Relaxed structures: Fm-3m Ag(111) on Pbca HfO2(011)

8 cells of Ag(111) on 1 of HfO2(011), with [1-21] along [100]; the film is strained by +0.7% and −2.6% in the plane and +0.9% along its normal. The learned potential PET-MAD placed the film on the substrate, for up to three pairs of terminations. DFT then relaxed up to 6 Å on each side of the interface, with the rest of the substrate held and the rest of the film rigid, and the same atoms of each slab alone.

The strained slab of Fm-3m Ag(111) alone (Ag40), relaxed in r2SCAN+rVV10:
40
Lattice="5.037 0 0 0 11.2489 0 0 0 23.04" pbc="T T F"
Ag 2.524 0.172 6.771
Ag 0.003 1.578 6.778
Ag 2.523 2.985 6.77
Ag 0.004 4.393 6.771
Ag 2.519 5.798 6.773
Ag 5.036 7.206 6.769
Ag 2.52 8.61 6.77
Ag 0 10.018 6.772
Ag 4.162 0.17 9.157
Ag 1.645 1.575 9.153
Ag 4.163 2.981 9.155
Ag 1.644 4.387 9.156
Ag 4.163 5.792 9.155
Ag 1.645 7.2 9.154
Ag 4.163 8.606 9.154
Ag 1.645 10.011 9.155
Ag 0.764 0.171 11.52
Ag 3.283 1.577 11.52
Ag 0.764 2.983 11.52
Ag 3.283 4.389 11.52
Ag 0.764 5.795 11.52
Ag 3.283 7.201 11.52
Ag 0.764 8.607 11.52
Ag 3.283 10.013 11.52
Ag 2.411 0.169 13.883
Ag 4.929 1.576 13.883
Ag 2.411 2.982 13.883
Ag 4.929 4.388 13.883
Ag 2.411 5.794 13.883
Ag 4.929 7.2 13.883
Ag 2.411 8.606 13.883
Ag 4.929 10.012 13.883
Ag 4.06 0.17 16.271
Ag 1.542 1.576 16.271
Ag 4.06 2.982 16.271
Ag 1.542 4.388 16.271
Ag 4.06 5.794 16.271
Ag 1.542 7.201 16.271
Ag 4.06 8.607 16.271
Ag 1.542 10.013 16.271
